Relaxed structures from a DFT study of Ca in place of Al at the 180° domain wall on (10-10) in wurtzite AlN

They can include metastable forms and reference structures, such as a clean host or a free molecule. Learned potentials proposed many of the starting structures, and made any amorphous part.

The defect with the wall at one place (Al215CaN216, charge -1), relaxed in r2SCAN+rVV10:
432
Lattice="14.9181 0 0 0 12.4148 0 -0.0006 1.5534 24.2525" pbc="T T T"
N 2.713 2.242 0.944
Al 4.632 2.242 0.947
N 7.684 2.243 0.943
Al 9.604 2.243 0.945
N 12.657 2.243 0.947
N 2.714 5.347 0.946
Al 4.633 5.347 0.949
N 7.684 5.346 0.943
Al 9.604 5.346 0.946
N 2.714 8.449 0.946
Al 4.633 8.449 0.949
N 7.684 8.45 0.943
Al 9.604 8.45 0.946
N 2.713 11.554 0.944
Al 4.632 11.554 0.947
N 7.684 11.554 0.943
Al 9.604 11.554 0.945
N 12.657 11.553 0.947
Al 14.576 2.242 0.953
N 12.655 5.347 0.95
Al 14.574 5.349 0.96
N 12.655 8.449 0.95
Al 14.574 8.446 0.96
Al 14.576 11.555 0.952
N 0.242 0.691 1.821
Al 2.13 0.691 1.803
N 5.215 0.691 1.816
Al 7.102 0.691 1.802
N 10.186 0.691 1.815
Al 12.074 0.691 1.803
N 0.242 3.794 1.821
Al 2.13 3.794 1.803
N 5.215 3.794 1.817
Al 7.103 3.794 1.802
N 10.186 3.794 1.816
Al 12.074 3.794 1.805
N 0.243 6.898 1.828
Al 2.13 6.898 1.806
N 5.216 6.898 1.818
Al 7.103 6.898 1.803
N 10.185 6.898 1.817
Al 12.072 6.898 1.807
N 0.242 10.002 1.82
Al 2.13 10.002 1.803
N 5.216 10.002 1.816
Al 7.103 10.002 1.802
N 10.186 10.002 1.816
Al 12.073 10.002 1.804
N 2.722 0.691 3.603
Al 4.617 0.691 3.609
N 7.694 0.691 3.603
Al 9.59 0.691 3.609
N 12.665 0.691 3.605
Al 14.562 0.691 3.612
N 2.722 3.794 3.603
Al 4.618 3.794 3.61
N 7.694 3.794 3.603
Al 9.589 3.794 3.61
N 12.665 3.794 3.606
Al 14.562 3.794 3.612
N 2.723 6.898 3.605
Al 4.618 6.898 3.611
N 7.694 6.898 3.604
Al 9.589 6.898 3.61
N 12.665 6.898 3.607
Al 14.562 6.898 3.615
N 2.722 10.002 3.603
Al 4.618 10.002 3.609
N 7.694 10.002 3.603
Al 9.589 10.002 3.609
N 12.665 10.002 3.605
Al 14.562 10.003 3.611
N 0.235 2.242 4.499
Al 2.131 2.243 4.49
N 5.208 2.243 4.498
Al 7.104 2.243 4.49
N 10.179 2.243 4.498
Al 12.075 2.242 4.492
N 0.235 5.346 4.5
Al 2.131 5.346 4.49
N 5.208 5.346 4.498
Al 7.104 5.346 4.49
N 10.179 5.346 4.499
Al 12.075 5.346 4.492
N 0.235 8.451 4.497
Al 2.131 8.45 4.489
N 5.209 8.45 4.497
Al 7.104 8.45 4.489
N 10.179 8.45 4.498
Al 12.075 8.451 4.491
N 0.235 11.554 4.498
Al 2.131 11.554 4.489
N 5.208 11.554 4.497
Al 7.104 11.554 4.49
N 10.179 11.554 4.498
Al 12.075 11.554 4.491
N 2.729 2.243 6.284
Al 4.616 2.243 6.297
N 7.701 2.243 6.285
Al 9.588 2.243 6.298
N 12.673 2.243 6.286
Al 14.561 2.243 6.297
N 2.73 5.346 6.284
Al 4.617 5.346 6.297
N 7.701 5.346 6.285
Al 9.588 5.346 6.298
N 12.673 5.347 6.287
Al 14.561 5.347 6.297
N 2.732 8.45 6.281
Al 4.618 8.45 6.295
N 7.7 8.45 6.284
Al 9.587 8.45 6.296
N 12.673 8.45 6.284
Al 14.561 8.451 6.293
N 2.73 11.554 6.283
Al 4.617 11.554 6.296
N 7.701 11.554 6.285
Al 9.588 11.554 6.297
N 12.673 11.554 6.286
Al 14.561 11.553 6.296
N 0.229 6.901 7.149
Al 2.148 6.899 7.148
N 0.229 10 7.149
Al 2.148 10.001 7.148
N 0.227 0.69 7.153
Al 2.146 0.691 7.151
N 5.199 0.691 7.157
Al 7.118 0.691 7.153
N 10.17 0.691 7.158
Al 12.09 0.691 7.154
N 0.227 3.795 7.153
Al 2.146 3.795 7.151
N 5.199 3.794 7.157
Al 7.118 3.794 7.153
N 10.17 3.795 7.158
Al 12.09 3.795 7.154
N 5.199 6.899 7.156
Al 7.119 6.899 7.152
N 10.169 6.899 7.157
Al 12.089 6.899 7.153
N 5.199 10.002 7.156
Al 7.119 10.002 7.152
N 10.169 10.002 7.157
Al 12.088 10.002 7.153
Al 0.323 0.689 9.032
N 2.245 0.69 9.026
Al 5.297 0.692 9.036
N 7.216 0.691 9.029
Al 10.269 0.691 9.039
N 12.188 0.69 9.029
Al 0.323 3.797 9.032
N 2.245 3.796 9.026
Al 5.297 3.794 9.037
N 7.216 3.795 9.029
Al 10.269 3.795 9.039
N 12.188 3.796 9.029
Al 0.326 6.904 9.026
N 2.246 6.901 9.023
Al 5.298 6.9 9.035
N 7.217 6.9 9.028
Al 10.268 6.899 9.037
N 12.186 6.901 9.026
Al 0.326 9.997 9.026
N 2.246 10 9.023
Al 5.298 10.001 9.035
N 7.217 10.001 9.028
Al 10.268 10.002 9.037
N 12.186 10 9.026
Al 2.822 2.243 9.893
N 4.711 2.243 9.9
Al 7.798 2.243 9.895
N 9.685 2.243 9.902
Al 12.772 2.243 9.894
N 14.658 2.243 9.886
Al 2.828 5.349 9.888
N 4.715 5.348 9.898
Al 7.797 5.348 9.894
N 9.684 5.348 9.901
Al 12.77 5.35 9.891
N 14.657 5.357 9.879
Al 2.826 8.45 9.893
N 4.714 8.45 9.902
Al 7.798 8.45 9.895
N 9.684 8.45 9.903
Al 12.77 8.45 9.894
N 14.659 8.45 9.897
N 14.657 11.544 9.879
Al 2.828 11.552 9.888
N 4.715 11.553 9.898
Al 7.797 11.553 9.894
N 9.683 11.553 9.901
Al 12.77 11.551 9.891
Al 0.33 2.243 11.688
N 2.232 2.243 11.686
Al 5.308 2.243 11.698
N 7.202 2.243 11.689
Al 10.285 2.243 11.7
N 12.179 2.243 11.689
Al 5.309 5.35 11.695
N 7.204 5.35 11.688
Al 10.283 5.348 11.698
Al 0.342 5.365 11.67
N 2.239 5.353 11.681
N 12.174 5.353 11.682
Al 0.339 8.451 11.696
N 2.235 8.451 11.688
Al 5.311 8.451 11.7
N 7.205 8.451 11.69
Al 10.284 8.451 11.7
N 12.178 8.451 11.688
Al 0.342 11.536 11.67
N 2.239 11.548 11.681
N 12.174 11.548 11.682
Al 5.309 11.552 11.695
N 7.204 11.551 11.688
Al 10.283 11.553 11.699
N 14.664 3.828 12.52
N 14.664 13.073 12.52
Al 2.819 3.798 12.582
N 4.721 3.799 12.579
Al 7.791 3.796 12.583
N 9.684 3.795 12.579
Al 12.768 3.802 12.582
Al 2.82 6.899 12.587
N 4.719 6.9 12.586
Al 7.792 6.899 12.589
N 9.69 6.9 12.588
Al 12.766 6.899 12.587
N 14.666 6.902 12.58
Al 2.82 10.002 12.587
N 4.719 10.001 12.586
Al 7.792 10.002 12.589
N 9.689 10.001 12.588
Al 12.766 10.002 12.587
N 14.666 9.999 12.58
Al 2.819 13.104 12.582
N 4.721 13.102 12.579
Al 7.791 13.105 12.583
N 9.684 13.106 12.579
Al 12.768 13.1 12.582
Al 0.324 3.803 14.317
Al 0.324 13.099 14.317
N 2.235 3.796 14.37
Al 5.322 3.801 14.372
N 7.216 3.801 14.375
Al 10.262 3.802 14.379
N 12.142 3.818 14.361
Al 0.333 6.894 14.38
N 2.233 6.897 14.378
Al 5.304 6.899 14.383
N 7.2 6.902 14.377
Al 10.282 6.9 14.384
N 12.178 6.903 14.376
Al 0.333 10.007 14.38
N 2.233 10.004 14.378
Al 5.304 10.003 14.383
N 7.2 9.999 14.377
Al 10.282 10.001 14.384
N 12.178 9.999 14.376
N 2.235 13.105 14.37
Al 5.322 13.101 14.372
N 7.216 13.1 14.375
Al 10.262 13.099 14.379
N 12.142 13.083 14.361
N 14.563 2.243 14.965
N 4.767 2.243 15.236
Al 12.745 2.243 15.216
Al 2.871 2.243 15.261
Al 7.783 2.243 15.287
N 9.69 2.243 15.282
Al 2.817 5.34 15.281
N 4.723 5.346 15.278
Al 12.758 5.344 15.279
N 14.663 5.343 15.276
Al 7.791 5.353 15.275
N 9.679 5.355 15.274
Al 2.819 8.451 15.275
N 4.718 8.451 15.276
Al 7.791 8.451 15.278
N 9.688 8.451 15.278
Al 12.767 8.451 15.279
N 14.667 8.451 15.27
Al 7.791 11.549 15.275
N 9.679 11.547 15.274
Al 2.817 11.561 15.281
N 4.723 11.556 15.278
Al 12.758 11.558 15.279
N 14.663 11.559 15.276
Ca 0.286 2.243 17.062
N 2.527 2.244 17.069
Al 5.248 2.244 17.072
N 7.182 2.244 17.071
Al 10.31 2.244 17.071
N 12.234 2.244 17.069
N 2.236 5.35 17.073
Al 0.324 5.392 17.096
Al 5.322 5.357 17.072
N 7.216 5.354 17.068
Al 10.262 5.353 17.069
N 12.143 5.369 17.059
Al 0.342 8.451 17.065
N 2.242 8.451 17.066
Al 5.303 8.451 17.071
N 7.201 8.451 17.069
Al 10.279 8.451 17.073
N 12.17 8.451 17.068
Al 0.324 11.51 17.096
Al 5.322 11.545 17.072
N 7.216 11.548 17.068
Al 10.262 11.549 17.069
N 12.143 11.533 17.059
N 2.236 11.552 17.073
Al 2.872 3.807 17.975
N 4.768 3.83 17.99
Al 7.784 3.788 17.963
N 9.691 3.791 17.967
Al 12.747 3.844 17.997
Al 2.822 6.899 17.967
N 4.721 6.904 17.97
Al 7.793 6.902 17.969
N 9.684 6.904 17.974
Al 12.77 6.902 17.964
N 14.664 6.947 17.973
Al 2.822 10.003 17.967
N 4.721 9.998 17.97
Al 7.793 9.999 17.969
N 9.684 9.998 17.974
Al 12.77 10 17.964
N 14.664 9.955 17.973
Al 2.872 13.095 17.975
N 4.768 13.072 17.99
Al 7.784 13.114 17.963
N 9.691 13.111 17.967
Al 12.747 13.058 17.997
N 14.566 4.048 18.123
N 14.566 12.853 18.123
Al 0.324 3.841 19.801
N 2.236 3.801 19.767
Al 5.321 3.802 19.773
N 7.217 3.798 19.77
Al 10.262 3.796 19.77
N 12.144 3.798 19.792
Al 0.326 6.901 19.767
N 2.232 6.899 19.763
Al 5.304 6.9 19.764
N 7.202 6.901 19.763
Al 10.282 6.899 19.762
N 12.18 6.899 19.763
Al 0.326 10.001 19.767
N 2.232 10.003 19.763
Al 5.304 10.002 19.764
N 7.202 10.001 19.763
Al 10.282 10.003 19.762
N 12.18 10.003 19.763
Al 0.323 13.061 19.801
N 2.236 13.101 19.767
Al 5.321 13.1 19.773
N 7.217 13.105 19.77
Al 10.262 13.107 19.77
N 12.144 13.104 19.792
Al 2.822 2.244 20.645
N 4.725 2.244 20.659
Al 7.796 2.244 20.657
N 9.681 2.244 20.669
Al 12.763 2.244 20.651
N 14.664 2.244 20.664
Al 2.824 5.349 20.656
Al 12.774 5.348 20.66
N 4.722 5.352 20.668
Al 7.797 5.352 20.654
N 9.686 5.355 20.664
N 14.666 5.381 20.723
Al 2.82 8.451 20.651
N 4.717 8.451 20.662
Al 7.799 8.451 20.651
N 9.694 8.451 20.661
Al 12.775 8.451 20.653
N 14.667 8.451 20.674
N 9.687 11.547 20.664
N 14.665 11.521 20.723
Al 2.824 11.553 20.656
N 4.722 11.55 20.668
Al 7.797 11.55 20.654
Al 12.774 11.554 20.66
N 2.229 2.244 22.449
N 7.199 8.451 22.448
Al 0.338 2.244 22.458
Al 5.309 2.244 22.456
N 7.196 2.244 22.453
Al 10.286 2.244 22.457
N 12.173 2.244 22.458
Al 5.31 5.349 22.461
N 7.198 5.349 22.451
Al 10.284 5.349 22.458
Al 0.344 5.359 22.488
N 2.233 5.35 22.459
N 12.169 5.351 22.46
Al 0.339 8.451 22.465
N 2.229 8.451 22.452
Al 5.311 8.451 22.456
Al 10.286 8.451 22.456
N 12.174 8.451 22.453
Al 0.344 11.543 22.488
N 2.233 11.552 22.459
Al 5.31 11.553 22.461
N 7.198 11.554 22.451
Al 10.284 11.553 22.458
N 12.169 11.551 22.46
Al 2.811 3.795 23.315
N 4.731 3.796 23.325
Al 7.782 3.796 23.314
N 9.701 3.796 23.323
Al 12.758 3.797 23.317
N 14.68 3.795 23.334
Al 2.814 6.902 23.318
N 4.734 6.902 23.328
Al 7.783 6.9 23.314
N 9.701 6.901 23.324
Al 12.76 6.901 23.321
N 14.679 6.908 23.348
Al 2.814 10.001 23.318
N 4.734 10.001 23.328
Al 7.783 10.002 23.314
N 9.701 10.001 23.324
Al 12.76 10.002 23.321
N 14.679 9.994 23.347
Al 2.811 13.108 23.315
N 4.731 13.107 23.325
Al 7.782 13.107 23.314
N 9.701 13.106 23.323
Al 12.758 13.106 23.317
N 14.68 13.107 23.334

The defect with the wall at one place (Al215CaN216, charge -1), relaxed in r2SCAN+rVV10:
432
Lattice="14.9181 0 0 0 12.4148 0 -0.0006 1.5534 24.2525" pbc="T T T"
N 2.724 2.245 0.935
Al 4.642 2.243 0.946
N 7.693 2.244 0.937
Al 9.613 2.244 0.944
N 12.664 2.245 0.932
Al 14.585 2.248 0.934
N 2.724 5.344 0.935
Al 4.642 5.346 0.946
N 7.693 5.345 0.937
Al 9.613 5.345 0.944
N 12.664 5.344 0.932
Al 14.585 5.34 0.934
N 2.722 8.449 0.938
Al 4.641 8.45 0.947
N 7.694 8.45 0.938
N 12.666 8.448 0.935
Al 14.587 8.448 0.94
Al 9.614 8.45 0.945
N 2.723 11.554 0.938
Al 4.641 11.554 0.947
N 7.694 11.553 0.938
Al 9.614 11.553 0.945
N 12.666 11.555 0.935
Al 14.587 11.556 0.941
N 0.253 0.701 1.788
Al 2.14 0.694 1.8
N 5.227 0.692 1.81
Al 7.114 0.691 1.803
N 10.195 0.692 1.806
Al 12.083 0.693 1.797
N 0.251 3.794 1.806
Al 2.141 3.794 1.802
N 5.226 3.794 1.812
Al 7.113 3.794 1.804
N 10.196 3.794 1.811
Al 12.084 3.794 1.802
N 0.253 6.888 1.788
Al 2.14 6.895 1.8
N 5.227 6.897 1.81
Al 7.114 6.897 1.803
N 10.195 6.896 1.806
Al 12.083 6.896 1.797
N 0.252 10.002 1.795
Al 2.139 10.002 1.803
N 5.225 10.002 1.811
Al 7.113 10.002 1.804
N 10.199 10.002 1.809
Al 12.088 10.002 1.802
N 2.736 0.697 3.591
Al 4.628 0.692 3.607
N 7.706 0.694 3.597
Al 9.601 0.694 3.604
N 12.672 0.698 3.59
Al 14.568 0.709 3.579
N 2.732 3.795 3.597
Al 4.626 3.795 3.609
N 7.705 3.795 3.599
Al 9.6 3.794 3.608
N 12.675 3.795 3.597
Al 14.571 3.795 3.605
N 2.736 6.892 3.591
Al 4.628 6.897 3.607
N 7.706 6.895 3.597
Al 9.601 6.896 3.604
N 12.672 6.892 3.59
Al 14.568 6.88 3.579
N 2.731 10.002 3.598
Al 4.625 10.002 3.609
N 7.708 10.002 3.597
Al 9.602 10.002 3.606
N 12.678 10.002 3.595
Al 14.58 10.002 3.597
N 0.247 8.417 4.429
N 0.247 11.587 4.429
N 0.244 2.246 4.489
Al 2.145 2.243 4.495
N 5.221 2.244 4.496
Al 7.119 2.243 4.497
N 10.191 2.244 4.495
Al 12.09 2.243 4.496
N 0.244 5.343 4.489
Al 2.145 5.346 4.495
N 5.221 5.345 4.496
Al 7.119 5.346 4.497
N 10.191 5.345 4.495
Al 12.09 5.346 4.496
Al 2.143 8.444 4.491
N 5.226 8.45 4.488
Al 7.119 8.449 4.492
N 10.19 8.446 4.487
Al 12.091 8.447 4.491
Al 2.143 11.56 4.491
N 5.226 11.554 4.488
Al 7.119 11.555 4.492
N 10.19 11.558 4.487
Al 12.091 11.556 4.491
Al 14.586 8.443 6.226
Al 14.586 11.561 6.226
N 2.732 2.247 6.285
Al 4.628 2.244 6.293
N 7.71 2.246 6.286
Al 9.606 2.243 6.292
N 12.677 2.241 6.287
Al 14.577 2.239 6.289
N 2.732 5.343 6.285
Al 4.628 5.345 6.293
N 7.71 5.343 6.286
Al 9.606 5.347 6.292
N 12.677 5.348 6.286
Al 14.577 5.351 6.289
N 2.768 8.427 6.27
Al 4.648 8.443 6.288
N 7.694 8.444 6.284
Al 9.588 8.445 6.281
N 12.675 8.45 6.279
N 2.768 11.577 6.27
Al 4.648 11.561 6.288
N 7.694 11.56 6.284
Al 9.588 11.559 6.281
N 12.675 11.555 6.279
N 0.347 10.002 6.874
Al 2.165 10.002 7.124
N 10.143 10.002 7.145
N 0.247 0.687 7.185
Al 2.152 0.688 7.188
N 5.231 0.699 7.183
Al 7.119 0.697 7.184
N 10.187 0.69 7.187
Al 12.093 0.684 7.189
N 0.243 3.795 7.179
Al 2.143 3.795 7.188
N 5.222 3.795 7.186
Al 7.119 3.795 7.187
N 10.192 3.795 7.185
Al 12.091 3.795 7.184
N 0.247 6.902 7.185
Al 2.152 6.902 7.188
N 5.231 6.891 7.183
Al 7.119 6.893 7.184
N 10.187 6.9 7.187
Al 12.093 6.905 7.189
N 5.22 10.002 7.191
Al 7.127 10.002 7.195
Al 12.039 10.002 7.17
N 2.767 0.713 8.968
Al 4.648 0.697 8.977
N 7.694 0.698 8.977
Al 9.588 0.701 8.981
N 12.674 0.694 8.981
Al 14.586 0.736 9.005
N 2.74 3.795 8.977
Al 4.631 3.795 8.981
N 7.709 3.795 8.978
Al 9.607 3.795 8.98
N 12.668 3.795 8.975
Al 14.568 3.795 8.974
N 2.767 6.877 8.969
Al 4.648 6.893 8.977
N 7.693 6.892 8.977
Al 9.588 6.889 8.981
N 12.674 6.896 8.981
Al 14.586 6.854 9.005
N 2.676 10.002 8.978
Al 4.6 10.002 8.98
N 7.729 10.002 8.979
Al 9.663 10.002 8.98
N 12.385 10.002 8.978
Ca 14.625 10.002 8.972
Al 2.14 2.246 9.873
N 5.226 2.248 9.883
Al 7.117 2.246 9.878
N 10.189 2.248 9.879
Al 12.088 2.243 9.876
N 0.246 2.291 9.881
N 0.246 5.299 9.881
Al 2.14 5.344 9.873
N 5.226 5.342 9.883
Al 7.117 5.343 9.878
N 10.188 5.342 9.879
Al 12.088 5.347 9.876
Al 2.163 8.402 9.906
N 10.142 8.416 9.899
Al 12.038 8.439 9.883
N 5.219 8.455 9.876
Al 7.126 8.458 9.872
N 5.219 11.55 9.876
Al 7.126 11.546 9.872
Al 2.163 11.603 9.906
N 10.143 11.588 9.899
Al 12.038 11.566 9.883
N 0.344 8.197 10.032
N 0.344 11.808 10.032
N 2.729 2.243 11.672
Al 4.628 2.243 11.671
N 7.708 2.245 11.672
Al 9.606 2.244 11.672
N 12.678 2.244 11.672
Al 14.584 2.245 11.676
N 2.729 5.347 11.672
Al 4.628 5.347 11.671
N 7.708 5.345 11.672
Al 9.606 5.346 11.672
N 12.678 5.347 11.672
Al 14.584 5.345 11.676
N 2.766 8.448 11.7
N 7.693 8.449 11.679
Al 9.589 8.444 11.681
N 12.674 8.445 11.676
Al 14.586 8.405 11.71
Al 4.648 8.451 11.679
N 2.766 11.557 11.7
Al 4.648 11.554 11.679
N 7.693 11.556 11.678
Al 9.589 11.561 11.681
N 12.673 11.56 11.676
Al 14.586 11.6 11.71
N 0.243 3.795 12.583
Al 2.135 3.795 12.562
N 5.216 3.795 12.57
Al 7.111 3.795 12.56
N 10.193 3.795 12.571
Al 12.09 3.795 12.56
N 0.244 6.865 12.632
Al 2.136 6.898 12.569
N 5.223 6.891 12.573
Al 7.113 6.894 12.563
N 10.188 6.894 12.577
Al 12.086 6.897 12.565
N 0.246 10.003 12.573
Al 2.147 10.003 12.56
N 5.229 10.002 12.578
Al 7.114 10.002 12.566
N 10.185 10.002 12.568
Al 12.088 10.002 12.554
N 0.244 13.14 12.632
Al 2.136 13.107 12.569
N 5.223 13.114 12.573
Al 7.113 13.111 12.563
N 10.188 13.111 12.577
Al 12.086 13.108 12.565
N 2.736 3.795 14.361
Al 4.624 3.795 14.365
N 7.71 3.795 14.357
Al 9.598 3.795 14.365
N 12.68 3.795 14.361
Al 14.57 3.795 14.374
N 2.74 6.895 14.369
Al 4.625 6.897 14.367
N 7.712 6.898 14.36
Al 9.599 6.897 14.37
N 12.677 6.896 14.368
Al 14.566 6.887 14.397
N 2.737 10.003 14.367
Al 4.624 10.003 14.367
N 7.714 10.003 14.362
Al 9.601 10.003 14.365
N 12.681 10.003 14.358
Al 14.572 10.003 14.367
N 2.74 13.11 14.369
Al 4.625 13.108 14.367
N 7.712 13.108 14.36
Al 9.599 13.108 14.37
N 12.677 13.109 14.368
Al 14.566 13.118 14.397
Al 2.15 2.245 15.23
N 5.209 2.245 15.233
Al 7.127 2.244 15.223
N 10.176 2.246 15.237
Al 12.095 2.246 15.227
Al 2.15 5.346 15.23
N 5.208 5.345 15.233
Al 7.127 5.346 15.223
N 10.176 5.345 15.236
Al 12.095 5.345 15.227
Al 2.151 8.45 15.226
N 0.23 8.451 15.243
N 5.209 8.45 15.232
Al 7.128 8.451 15.223
N 10.179 8.451 15.234
Al 12.098 8.452 15.223
N 0.23 11.554 15.243
Al 2.151 11.556 15.226
N 5.209 11.555 15.232
Al 7.128 11.555 15.223
N 10.179 11.554 15.234
Al 12.099 11.553 15.224
N 0.23 2.252 15.256
N 0.23 5.338 15.256
Al 0.336 2.247 17.122
N 2.256 2.244 17.112
Al 5.306 2.244 17.108
N 7.226 2.244 17.104
Al 10.277 2.244 17.111
N 12.196 2.244 17.108
Al 0.336 5.344 17.122
N 2.256 5.346 17.112
Al 5.306 5.347 17.108
N 7.226 5.347 17.104
Al 10.277 5.346 17.111
N 12.196 5.346 17.108
Al 0.334 8.452 17.114
N 2.253 8.451 17.108
Al 5.306 8.451 17.106
N 7.226 8.451 17.104
Al 10.278 8.451 17.108
N 12.197 8.451 17.105
Al 0.334 11.554 17.114
N 2.253 11.555 17.108
Al 5.306 11.555 17.107
N 7.226 11.555 17.104
Al 10.278 11.555 17.108
N 12.198 11.554 17.105
Al 2.838 3.795 17.969
N 4.725 3.795 17.979
Al 7.807 3.795 17.965
N 9.694 3.795 17.98
Al 12.78 3.795 17.967
N 14.667 3.795 17.989
Al 2.837 6.9 17.966
N 4.724 6.899 17.977
Al 7.807 6.899 17.963
N 9.695 6.899 17.977
Al 12.78 6.899 17.964
N 14.668 6.899 17.981
Al 2.836 10.003 17.965
N 4.724 10.003 17.977
Al 7.808 10.003 17.963
N 9.695 10.003 17.977
Al 12.781 10.003 17.965
N 14.668 10.003 17.983
Al 2.837 13.106 17.966
N 4.724 13.106 17.978
Al 7.807 13.106 17.964
N 9.695 13.106 17.978
Al 12.78 13.107 17.965
N 14.668 13.106 17.983
Al 0.349 3.795 19.777
N 2.245 3.795 19.768
Al 5.321 3.795 19.772
N 7.216 3.795 19.765
Al 10.292 3.795 19.772
N 12.188 3.795 19.766
Al 0.348 6.9 19.772
N 2.245 6.9 19.766
Al 5.321 6.9 19.77
N 7.216 6.899 19.764
Al 10.292 6.9 19.77
N 12.188 6.9 19.764
Al 0.348 10.003 19.773
N 2.245 10.003 19.766
Al 5.321 10.003 19.77
N 7.216 10.003 19.764
Al 10.293 10.003 19.77
N 12.188 10.003 19.765
Al 0.348 13.106 19.774
N 2.245 13.106 19.767
Al 5.321 13.106 19.771
N 7.216 13.106 19.764
Al 10.293 13.106 19.771
N 12.188 13.106 19.765
Al 12.779 5.348 20.65
Al 2.835 2.243 20.654
N 4.731 2.243 20.66
Al 7.806 2.243 20.652
N 9.702 2.243 20.659
Al 12.779 2.243 20.651
N 14.675 2.243 20.661
Al 2.835 5.348 20.652
N 4.731 5.348 20.659
Al 7.806 5.348 20.651
N 9.701 5.348 20.658
N 14.675 5.348 20.658
Al 2.835 8.451 20.652
N 4.731 8.451 20.659
Al 7.806 8.451 20.651
N 9.702 8.451 20.659
Al 12.779 8.451 20.651
N 14.675 8.451 20.659
Al 2.835 11.555 20.653
N 4.731 11.555 20.66
Al 7.806 11.555 20.651
N 9.702 11.555 20.659
Al 12.779 11.555 20.651
N 14.675 11.554 20.66
N 2.237 2.244 22.448
N 7.209 2.244 22.446
N 12.18 2.244 22.445
N 2.237 5.348 22.446
N 7.209 5.348 22.445
N 12.178 5.348 22.442
N 2.237 8.451 22.447
N 7.209 8.452 22.446
N 12.18 8.451 22.444
N 2.237 11.555 22.447
N 7.209 11.555 22.446
N 12.18 11.555 22.445
Al 0.349 2.244 22.458
Al 5.322 2.243 22.459
Al 10.293 2.244 22.458
Al 0.349 5.348 22.454
Al 5.322 5.348 22.458
Al 10.292 5.348 22.456
Al 0.349 8.451 22.457
Al 5.322 8.452 22.458
Al 10.293 8.451 22.457
Al 0.349 11.555 22.458
Al 5.322 11.555 22.459
Al 10.294 11.555 22.458
Al 2.821 3.797 23.314
N 4.741 3.796 23.318
Al 7.791 3.796 23.314
N 9.711 3.796 23.317
Al 12.762 3.797 23.309
N 14.681 3.798 23.31
Al 2.821 6.899 23.314
N 4.741 6.899 23.318
Al 7.791 6.899 23.314
N 9.711 6.899 23.317
Al 12.762 6.899 23.309
N 14.681 6.897 23.311
Al 2.82 10.003 23.315
N 4.74 10.003 23.319
Al 7.792 10.003 23.314
N 9.711 10.003 23.318
Al 12.764 10.003 23.312
N 14.683 10.002 23.314
Al 2.82 13.107 23.316
N 4.74 13.107 23.319
Al 7.792 13.106 23.315
N 9.711 13.106 23.318
Al 12.764 13.107 23.312
N 14.683 13.107 23.314
